Relaxed point defects in Zn8SeS7 (Pm)

Each is one defect in a periodic cell, named by the atoms that it adds and removes. Nearby atoms may have rearranged, and its site needn't be the most stable one. Unless it was free, the lattice is the bulk crystal's, which may come from another functional.

P in place of one S atom (PS41Se6Zn48, charge +1, atomic moments summing to 1.4 μB), relaxed in r2SCAN+rVV10:
96
Lattice="0 11.4418 0 -0.0008 0 12.5293 13.2116 0 -0.0008" pbc="T T T"
Zn 9.905 5.719 0
Zn 9.89 9.536 -0.001
P 6.63 0.022 2.285
Se 3.381 1.887 2.325
S 9.871 1.912 2.336
S 6.676 3.823 2.334
Se 13.185 3.808 2.32
Se 3.337 5.706 2.321
S 9.882 5.73 2.345
S 6.635 7.633 2.339
Se 13.162 7.635 2.325
Se 3.342 9.52 2.319
Se 13.17 11.438 2.321
S 9.814 9.564 2.351
Zn 10.899 0.005 3.174
Zn 1.111 1.895 3.242
Zn 7.708 1.905 3.163
Zn 4.547 3.822 3.207
Zn 10.91 3.821 3.176
Zn 1.106 5.732 3.244
Zn 7.718 5.743 3.159
Zn 4.512 7.615 3.219
Zn 10.883 7.659 3.179
Zn 1.103 9.543 3.246
Zn 7.641 9.554 3.211
Zn 4.504 11.401 3.27
S 1.11 1.899 5.54
S 7.71 1.909 5.495
S 4.427 3.815 5.515
S 10.986 3.805 5.496
S 1.099 5.714 5.543
S 7.705 5.717 5.485
S 4.422 7.619 5.524
S 10.987 7.619 5.498
S 1.101 9.529 5.541
S 7.71 9.514 5.521
S 10.988 11.427 5.496
S 4.417 11.429 5.557
Zn 3.316 1.921 6.291
Zn 9.902 1.892 6.288
Zn 6.622 3.813 6.293
Zn 13.187 3.805 6.279
Zn 3.31 5.715 6.286
Zn 9.894 5.708 6.29
Zn 6.615 7.61 6.306
Zn 13.188 7.618 6.284
Zn 3.306 9.512 6.299
Zn 9.906 9.522 6.304
Zn 6.64 11.437 6.296
Zn 13.188 11.437 6.282
S 6.635 0.002 8.612
S 13.198 0 8.608
S 3.319 1.914 8.609
S 9.907 1.906 8.613
S 6.624 3.818 8.612
S 13.197 3.809 8.605
S 3.316 5.72 8.61
S 9.903 5.719 8.619
S 6.626 7.62 8.625
S 13.198 7.623 8.609
S 3.317 9.525 8.616
S 9.905 9.532 8.628
Zn 4.427 0 9.345
Zn 1.109 1.904 9.345
Zn 1.106 5.715 9.345
Zn 1.105 9.531 9.344
Zn 11 -0.001 9.392
Zn 7.713 1.915 9.397
Zn 4.426 3.817 9.376
Zn 11 3.812 9.39
Zn 7.714 5.716 9.418
Zn 4.425 7.621 9.381
Zn 11.002 7.624 9.395
Zn 7.71 9.532 9.408
S 4.416 0.001 11.667
S 1.096 1.906 11.677
S 7.711 1.927 11.721
S 4.418 3.814 11.706
S 10.98 3.812 11.725
S 1.092 5.722 11.675
S 4.415 7.635 11.709
S 10.977 7.631 11.73
S 1.093 9.533 11.673
S 7.7 9.539 11.738
S 10.982 11.436 11.726
S 7.705 5.73 11.755
Zn 13.199 -0.001 12.407
Zn 3.299 1.9 12.399
Zn 13.199 3.814 12.407
Zn 3.295 5.726 12.407
Zn 13.198 7.628 12.41
Zn 3.296 9.55 12.399
Zn 6.597 0.029 12.516
Zn 9.898 1.902 12.516
Zn 6.607 3.818 12.516
Zn 6.602 7.641 12.52

P in place of one S atom (PS41Se6Zn48, charge +3), relaxed in r2SCAN+rVV10:
96
Lattice="0 11.4418 0 -0.0008 0 12.5293 13.2116 0 -0.0008" pbc="T T T"
Zn 9.909 2.123 0.001
Zn 6.664 3.821 -0.001
Zn 9.833 5.861 0.026
Zn 6.54 7.605 0.021
Zn 6.645 11.425 0.028
Zn 3.802 1.868 0.07
Zn 0.281 11.116 0.118
Zn 9.654 9.156 0.185
S 9.872 1.962 2.317
S 6.652 3.816 2.337
Se 13.143 3.844 2.347
S 6.654 7.631 2.349
Se 13.152 7.626 2.339
Se 3.365 9.521 2.337
S 6.663 0.003 2.354
Se 3.329 1.888 2.376
Se 3.334 5.699 2.356
S 9.856 5.777 2.358
S 9.854 9.562 2.392
Se 13.172 11.402 2.404
Zn 10.848 0.068 3.165
Zn 7.703 1.926 3.162
Zn 1.087 1.954 3.239
Zn 10.878 3.871 3.198
Zn 7.693 5.726 3.178
Zn 4.538 7.613 3.239
Zn 10.893 7.65 3.241
Zn 7.671 9.533 3.212
Zn 4.544 3.818 3.257
Zn 1.116 5.746 3.277
Zn 1.169 9.485 3.276
Zn 4.552 11.426 3.266
S 10.967 0.019 5.468
S 1.104 1.903 5.519
S 7.706 1.901 5.479
S 4.426 3.78 5.549
S 10.977 3.847 5.504
S 7.7 5.713 5.494
S 4.428 7.595 5.528
S 10.988 7.658 5.537
S 1.136 9.483 5.543
S 7.7 9.528 5.522
S 4.424 11.431 5.55
S 1.103 5.697 5.562
Zn 13.192 11.402 6.153
Zn 6.634 0.003 6.3
Zn 3.297 1.884 6.317
Zn 9.891 1.938 6.267
Zn 6.639 3.801 6.3
Zn 13.176 3.795 6.282
Zn 3.317 5.689 6.298
Zn 9.883 5.75 6.295
Zn 6.626 7.609 6.302
Zn 13.19 7.596 6.304
Zn 3.344 9.501 6.296
Zn 9.891 9.564 6.313
S 0.021 11.346 8.454
S 6.627 0.009 8.621
S 9.883 1.958 8.592
S 6.631 3.812 8.623
S 13.17 3.776 8.612
S 3.312 5.686 8.621
S 9.875 5.773 8.61
S 6.628 7.632 8.619
S 13.188 7.576 8.625
S 3.336 9.506 8.615
S 3.264 1.882 8.661
S 9.914 9.608 8.66
Zn 11.076 0.084 9.218
Zn 1.039 1.798 9.294
Zn 4.43 3.783 9.347
Zn 1.117 9.482 9.281
Zn 4.425 11.425 9.34
Zn 7.704 1.91 9.412
Zn 10.961 3.875 9.362
Zn 1.104 5.669 9.351
Zn 7.698 5.729 9.414
Zn 4.43 7.592 9.358
Zn 10.981 7.666 9.356
Zn 7.704 9.542 9.38
S 11.58 0.674 11.508
P 0.255 1.735 11.521
S 1.183 9.369 11.631
S 4.449 3.809 11.695
S 10.879 4.031 11.696
S 1.099 5.614 11.691
S 7.67 5.753 11.749
S 4.407 7.556 11.689
S 11.032 7.701 11.709
S 7.669 9.518 11.735
S 4.443 11.365 11.691
S 7.744 1.876 11.756
Zn 3.36 9.445 12.449
Zn 13.056 3.828 12.473
Zn 3.287 5.683 12.463
Zn 0.024 7.516 12.459

P in place of one S atom (PS41Se6Zn48, atomic moments summing to 0.7 μB), relaxed in r2SCAN+rVV10:
96
Lattice="0 11.4418 0 -0.0008 0 12.5293 13.2116 0 -0.0008" pbc="T T T"
Zn 6.606 0 0.026
Zn 9.885 1.894 0.01
Zn 6.602 3.806 0
Zn 9.9 5.715 0.008
Zn 6.606 7.635 0.004
Zn 9.893 9.521 0.013
Se 13.157 0.014 2.336
Se 3.306 1.933 2.336
S 6.636 3.822 2.342
Se 13.143 3.825 2.332
Se 3.328 5.748 2.337
S 6.669 7.607 2.344
Se 13.206 7.643 2.336
Se 3.396 9.58 2.345
P 6.642 11.401 2.312
S 9.816 1.875 2.358
S 9.88 5.711 2.352
S 9.881 9.498 2.353
Zn 7.688 9.559 3.144
Zn 1.078 1.928 3.244
Zn 7.619 1.893 3.179
Zn 4.496 3.837 3.2
Zn 10.879 3.787 3.175
Zn 1.104 5.721 3.247
Zn 7.71 5.713 3.151
Zn 4.54 7.641 3.205
Zn 10.935 7.615 3.177
Zn 1.127 9.571 3.231
Zn 10.885 11.416 3.173
Zn 4.542 0.096 3.264
S 1.093 1.904 5.548
S 7.698 1.908 5.512
S 4.417 3.817 5.519
S 10.979 3.797 5.501
S 7.706 5.708 5.487
S 4.426 7.628 5.522
S 10.991 7.61 5.503
S 1.105 9.529 5.538
S 7.717 9.506 5.502
S 10.986 11.425 5.501
S 4.411 0.009 5.564
S 1.102 5.714 5.551
Zn 3.305 1.923 6.297
Zn 9.893 1.887 6.29
Zn 6.613 3.813 6.299
Zn 13.18 3.808 6.284
Zn 3.318 5.723 6.286
Zn 9.892 5.707 6.29
Zn 6.629 7.615 6.294
Zn 13.189 7.621 6.281
Zn 3.314 9.524 6.292
Zn 9.896 9.515 6.293
Zn 6.639 11.415 6.289
Zn 13.186 11.432 6.281
S 3.309 1.916 8.619
S 9.906 1.901 8.619
S 6.619 3.813 8.621
S 13.193 3.81 8.612
S 3.314 5.72 8.615
S 9.904 5.716 8.622
S 6.621 7.613 8.619
S 13.2 7.624 8.612
S 3.312 9.528 8.616
S 9.908 9.529 8.622
S 6.633 11.433 8.615
S 13.197 11.438 8.611
Zn 4.426 0 9.356
Zn 1.102 1.902 9.36
Zn 7.71 1.904 9.406
Zn 4.42 3.815 9.391
Zn 10.996 3.808 9.403
Zn 1.105 5.713 9.356
Zn 7.712 5.713 9.422
Zn 4.422 7.624 9.388
Zn 11.002 7.623 9.399
Zn 1.105 9.531 9.362
Zn 7.711 9.518 9.411
Zn 10.999 11.435 9.403
S 4.422 0.002 11.673
S 1.093 1.901 11.687
S 7.703 1.911 11.729
S 4.41 3.81 11.717
S 10.977 3.803 11.737
S 1.095 5.713 11.684
S 4.413 7.633 11.715
S 10.99 7.617 11.732
S 1.1 9.531 11.691
S 7.71 9.521 11.729
S 10.981 11.432 11.736
S 7.701 5.717 11.756
Zn 3.3 1.888 12.429
Zn 13.198 3.806 12.429
Zn 3.298 5.723 12.435
Zn 13.207 7.622 12.433
Zn 3.309 9.557 12.429
Zn 13.2 11.438 12.434

P in place of one S atom (PS41Se6Zn48, charge +2, atomic moments summing to 0.7 μB), relaxed in r2SCAN+rVV10:
96
Lattice="0 11.4418 0 -0.0008 0 12.5293 13.2116 0 -0.0008" pbc="T T T"
Zn 9.956 1.881 0.031
Zn 6.661 3.859 0.046
Zn 13.059 4.116 0.046
Zn 9.87 5.694 0.023
Zn 6.601 7.662 0.034
Zn 9.961 9.503 0.014
Zn 7.105 0.032 0.18
Zn 3.305 2.411 0.169
Se 3.339 5.758 2.315
Se 13.159 7.587 2.336
Se 3.335 9.549 2.292
Se 13.156 11.396 2.331
S 6.693 0.008 2.393
S 9.869 1.891 2.362
S 6.677 3.823 2.362
Se 13.179 3.775 2.369
S 9.878 5.694 2.353
S 6.655 7.643 2.355
S 9.868 9.517 2.352
Se 3.381 1.96 2.454
Zn 1.104 1.842 3.25
Zn 7.719 1.938 3.229
Zn 10.887 3.792 3.22
Zn 4.562 3.922 3.248
Zn 7.715 5.745 3.169
Zn 10.893 7.608 3.193
Zn 4.52 7.662 3.219
Zn 1.118 9.505 3.237
Zn 7.72 9.514 3.218
Zn 4.528 11.417 3.181
Zn 10.891 11.42 3.203
Zn 1.127 5.718 3.271
S 1.1 1.884 5.532
S 7.696 1.906 5.544
S 10.987 3.793 5.532
S 4.464 3.874 5.525
S 7.716 5.74 5.491
S 4.431 7.643 5.518
S 10.979 7.611 5.507
S 1.098 9.502 5.527
S 7.702 9.552 5.535
S 4.43 11.435 5.485
S 10.984 11.422 5.515
S 1.109 5.689 5.559
Zn 3.347 1.94 6.157
Zn 6.598 0.005 6.344
Zn 9.896 1.88 6.309
Zn 6.658 3.843 6.315
Zn 13.191 3.781 6.297
Zn 9.894 5.705 6.3
Zn 3.321 5.751 6.293
Zn 6.627 7.634 6.3
Zn 13.181 7.597 6.266
Zn 3.306 9.536 6.258
Zn 9.9 9.515 6.308
Zn 13.192 11.409 6.266
S 3.345 2.002 8.457
S 9.894 1.877 8.636
S -0.002 3.759 8.634
S 6.65 3.834 8.637
S 9.903 5.698 8.626
S 3.324 5.762 8.614
S 6.635 7.645 8.624
S 13.168 7.575 8.586
S 3.276 9.538 8.58
S 9.901 9.532 8.634
S 13.193 11.42 8.586
S 6.549 0.01 8.695
Zn 4.288 0.069 9.26
Zn 1.187 1.877 9.297
Zn 4.436 3.85 9.321
Zn 1.107 5.69 9.296
Zn 1.058 9.488 9.304
Zn 7.703 1.905 9.393
Zn 11.001 3.786 9.357
Zn 7.719 5.744 9.42
Zn 10.983 7.609 9.381
Zn 4.433 7.67 9.352
Zn 7.709 9.556 9.39
Zn 11.011 11.426 9.403
S 3.552 0.243 11.524
P 1.63 1.327 11.522
S 1.164 5.671 11.644
S 0.965 9.348 11.633
S 7.736 1.957 11.746
S 10.998 3.785 11.712
S 4.512 3.979 11.667
S 10.951 7.57 11.719
S 4.438 7.773 11.685
S 7.733 9.542 11.745
S 11.036 11.428 11.743
S 7.697 5.76 11.758
Zn 3.366 5.86 12.422
Zn 13.137 7.492 12.447
Zn 3.118 9.524 12.412
Zn 0.045 11.318 12.446

P in place of one S atom (PS83Se12Zn96, charge -1), relaxed in r2SCAN+rVV10:
192
Lattice="0.0008 11.4418 -12.5293 -0.0008 11.4418 12.5293 13.2116 11.4418 -0.0008" pbc="T T T"
Se 3.306 13.341 -10.194
S 6.661 15.279 -10.185
S 6.647 19.078 -10.191
S 9.869 20.972 -10.193
Se 13.157 22.884 -10.202
Zn 7.699 17.166 -9.393
Zn 10.898 19.062 -9.356
Zn 10.904 22.874 -9.36
Zn 1.092 9.531 -9.294
Zn 1.094 13.353 -9.296
Zn 4.521 15.224 -9.345
S 7.698 17.166 -7.051
S 7.699 20.978 -7.059
S 1.095 9.534 -6.979
S 4.405 11.444 -6.993
S 1.095 13.352 -6.981
S 7.716 13.368 -7.032
S 4.43 15.254 -7.014
S 1.105 17.16 -6.98
S 4.427 19.07 -7.013
S 10.982 19.071 -7.026
S 10.982 22.885 -7.03
Zn 3.321 9.539 -6.254
Zn 3.319 13.346 -6.253
Zn 3.325 17.155 -6.258
Zn 6.63 15.248 -6.24
Zn 9.883 17.165 -6.244
Zn 6.627 19.069 -6.245
Zn 13.186 19.07 -6.248
Zn 9.888 20.978 -6.249
Zn 6.628 22.885 -6.244
Zn 13.187 22.886 -6.249
Zn 9.888 24.792 -6.249
Zn 13.185 26.698 -6.246
S 3.306 9.537 -3.917
S 6.624 11.44 -3.92
S 3.306 13.352 -3.916
S 9.905 13.353 -3.902
S 6.619 15.259 -3.903
S 13.198 15.254 -3.92
S 3.311 17.166 -3.925
S 9.901 17.166 -3.912
S 6.618 19.068 -3.919
S 13.191 19.067 -3.918
S 3.31 20.976 -3.935
S 9.909 20.98 -3.923
S 6.623 22.883 -3.922
S 13.189 22.883 -3.919
S 9.907 24.795 -3.923
S 13.193 26.698 -3.917
S 13.196 30.511 -3.922
Zn 1.104 5.718 -3.175
Zn 4.414 7.633 -3.156
Zn 1.099 9.532 -3.172
Zn 4.425 11.445 -3.163
Zn 1.099 13.346 -3.171
Zn 4.414 15.259 -3.154
Zn 1.104 17.162 -3.174
Zn 4.416 19.076 -3.151
Zn 4.413 22.888 -3.164
Zn 7.703 9.535 -3.123
Zn 7.703 13.343 -3.123
Zn 10.998 15.261 -3.135
Zn 7.707 17.164 -3.114
Zn 10.993 19.074 -3.127
Zn 7.712 20.972 -3.122
Zn 10.989 22.888 -3.122
Zn 7.71 24.794 -3.121
Zn 10.994 26.7 -3.128
S 1.106 1.904 -0.854
S 1.107 5.715 -0.851
S 1.106 20.974 -0.853
S 4.423 22.883 -0.864
S 4.424 7.626 -0.829
S 1.101 9.531 -0.847
S 7.703 9.528 -0.785
S 4.424 11.44 -0.832
S 10.992 11.441 -0.802
S 1.102 13.343 -0.846
S 7.703 13.344 -0.785
S 4.427 15.255 -0.828
S 10.989 15.256 -0.802
S 1.11 17.161 -0.85
S 7.702 17.16 -0.783
S 4.43 19.074 -0.829
S 10.988 19.071 -0.798
S 7.701 20.97 -0.816
S 10.979 22.886 -0.793
S 7.7 24.792 -0.815
S 10.992 26.697 -0.798
S 7.703 28.599 -0.785
S 10.992 30.51 -0.802
Zn 0.002 3.806 -0.101
Zn 3.312 5.713 -0.099
Zn 3.306 9.532 -0.104
Zn 3.308 13.348 -0.104
Zn 0.001 15.254 -0.097
Zn 3.316 17.169 -0.099
Zn 0.006 19.07 -0.1
Zn 13.209 19.061 -0.1
Zn 3.319 20.992 -0.089
Zn 13.197 22.878 -0.096
Zn 3.319 24.772 -0.092
Zn 6.607 7.616 -0.002
Zn 9.906 9.533 -0.004
Zn 6.606 11.432 -0.007
Zn 9.905 13.347 -0.004
Zn 6.611 15.254 0.002
Zn 9.902 17.164 0.002
Zn 6.618 19.087 0.017
Zn 9.875 20.978 0.02
Zn 9.874 24.794 0.019
Zn 6.615 26.676 0.013
Zn 9.903 28.601 0
Zn 6.601 22.878 0.078
Se 3.341 5.712 2.333
Se 3.332 9.534 2.33
S 6.642 11.438 2.334
Se 3.333 13.35 2.329
S 9.87 13.339 2.337
S 6.646 15.241 2.342
Se 13.153 15.258 2.329
S 9.874 17.149 2.342
Se 3.352 17.178 2.333
S 6.672 19.054 2.349
Se 13.177 19.055 2.331
S 9.894 20.945 2.349
Se 3.305 20.985 2.339
P 6.653 22.888 2.344
Se 13.152 22.883 2.333
S 9.892 24.823 2.348
Se 13.186 26.711 2.333
S 9.872 28.604 2.34
Se 13.151 30.51 2.329
Zn 7.699 9.535 3.134
Zn 7.7 13.34 3.133
Zn 7.699 17.156 3.135
Zn 7.682 21.042 3.126
Zn 7.677 24.742 3.121
Zn 1.111 5.71 3.239
Zn 4.504 7.623 3.2
Zn 1.09 9.534 3.227
Zn 4.502 11.442 3.201
Zn 1.092 13.343 3.23
Zn 10.9 15.245 3.174
Zn 4.503 15.261 3.202
Zn 1.12 17.181 3.231
Zn 4.53 19.109 3.187
Zn 10.913 19.054 3.176
Zn 4.572 22.886 3.189
Zn 10.866 22.886 3.158
Zn 10.924 26.703 3.177
S 1.099 9.533 5.539
S 4.427 11.442 5.516
S 1.097 13.347 5.542
S 7.698 13.348 5.47
S 4.425 15.256 5.518
S 10.982 15.257 5.504
S 1.104 17.166 5.544
S 7.699 17.158 5.476
S 4.431 19.073 5.517
S 10.986 19.066 5.509
S 7.712 20.964 5.503
S 10.979 22.887 5.501
S 10.99 26.706 5.509
Zn 3.315 9.533 6.269
Zn 3.314 13.349 6.268
Zn 6.627 15.257 6.284
Zn 3.324 17.171 6.271
Zn 9.883 17.165 6.285
Zn 6.634 19.076 6.287
Zn 13.187 19.066 6.277
Zn 9.884 20.979 6.289
Zn 6.626 22.891 6.253
Zn 13.177 22.879 6.271
Zn 9.884 24.795 6.289
Zn 13.19 26.701 6.28
S 3.308 13.358 8.593
S 6.618 15.258 8.611
S 3.31 17.166 8.603
S 9.903 17.166 8.617
S 6.619 19.064 8.624
S 9.904 20.981 8.626
S 13.195 22.881 8.602
Zn 1.105 9.534 9.355
Zn 1.105 13.343 9.353
Zn 4.415 15.259 9.378
Zn 7.709 17.157 9.415
Zn 10.997 19.075 9.395
Zn 10.999 22.889 9.394
S 4.427 15.252 11.699
Zn 0.005 11.439 12.429
